Relaxed structures: Imm2 Cu2GeTe3(101) on Imm2 Cu2SnTe3(101)

1 cell of Cu2GeTe3(101) on 1 of Cu2SnTe3(101), with [1-1-1] along [10-1]; the film is strained by +2.5% and +2.3% in the plane and −1.6% along its normal. The learned potential PET-MAD placed the film on the substrate, for up to three pairs of terminations. DFT then relaxed up to 6 Å on each side of the interface, with the rest of the substrate held and the rest of the film rigid, and the same atoms of each slab alone.

The interface (16 Cu, 4 Ge, 4 Sn and 24 Te atoms), relaxed in r2SCAN+rVV10:
48
Lattice="7.4419 0 0 -3.7209 6.4596 0 0 0 38.4" pbc="T T F"
Te 3.774 2.288 6.76
Te 0.053 4.161 6.758
Te 3.505 6.458 6.766
Sn -1.279 6.457 7.531
Cu 6.175 2.157 7.674
Cu 2.454 4.296 7.67
Te -1.174 2.322 10.244
Te 2.547 4.136 10.24
Te 2.288 0.002 10.432
Sn 5.033 0 11.115
Cu 1.179 2.2 11.21
Cu 4.9 4.259 11.21
Te 1.366 2.326 13.756
Te -2.355 4.134 13.756
Te 4.807 0.015 13.964
Sn 0.13 0 14.667
Cu 3.726 2.212 14.733
Cu 0.009 4.271 14.693
Te 0.1 4.215 17.237
Te 3.828 2.275 17.282
Te 7.377 0.02 17.491
Cu -1.208 2.221 18.048
Cu 2.498 4.282 17.963
Sn 2.662 0.001 18.478
Ge -1.118 2.088 20.371
Cu 2.552 4.263 20.845
Cu -1.129 6.446 20.976
Te -2.398 4.288 21.424
Te 1.371 6.417 21.445
Te 1.336 2.136 21.458
Cu 1.314 2.107 24.011
Cu 1.29 6.399 24.005
Ge -2.378 4.144 24.092
Te -3.683 6.447 24.773
Te 3.732 1.993 24.874
Te 0.156 4.248 24.858
Cu 3.776 2.079 27.416
Cu 0.088 4.24 27.398
Ge -3.586 6.281 27.466
Te -1.175 2.099 28.159
Te 2.52 4.143 28.268
Te -1.065 6.366 28.259
Cu 2.597 4.181 30.835
Cu -1.125 6.329 30.829
Ge -1.107 2 30.884
Te 1.404 2.027 31.648
Te -2.366 4.187 31.622
Te 1.335 6.298 31.657

The strained slab of Imm2 Cu2GeTe3(101) alone (8 Cu, 4 Ge and 12 Te atoms), relaxed in r2SCAN+rVV10:
24
Lattice="7.4419 0 0 -3.7209 6.4596 0 0 0 25.6" pbc="T T F"
Ge -1.211 2.135 7.088
Cu 2.513 0.02 8.157
Cu 2.482 4.301 8.162
Te 5.01 0.031 8.3
Te 1.211 2.144 8.299
Te -2.448 4.286 8.354
Cu 1.306 2.116 10.856
Cu 1.288 6.418 10.857
Ge -2.363 4.161 10.998
Te 0.032 0.008 11.664
Te 3.722 2.012 11.762
Te 0.18 4.266 11.752
Cu 3.78 2.083 14.298
Cu 0.092 4.245 14.28
Ge -3.582 6.286 14.348
Te -1.171 2.104 15.041
Te -1.06 6.371 15.141
Te 2.525 4.148 15.151
Cu 2.601 4.186 17.718
Cu -1.121 6.334 17.711
Ge -1.103 2.005 17.766
Te 1.408 2.032 18.53
Te -2.362 4.191 18.504
Te 1.339 6.303 18.539
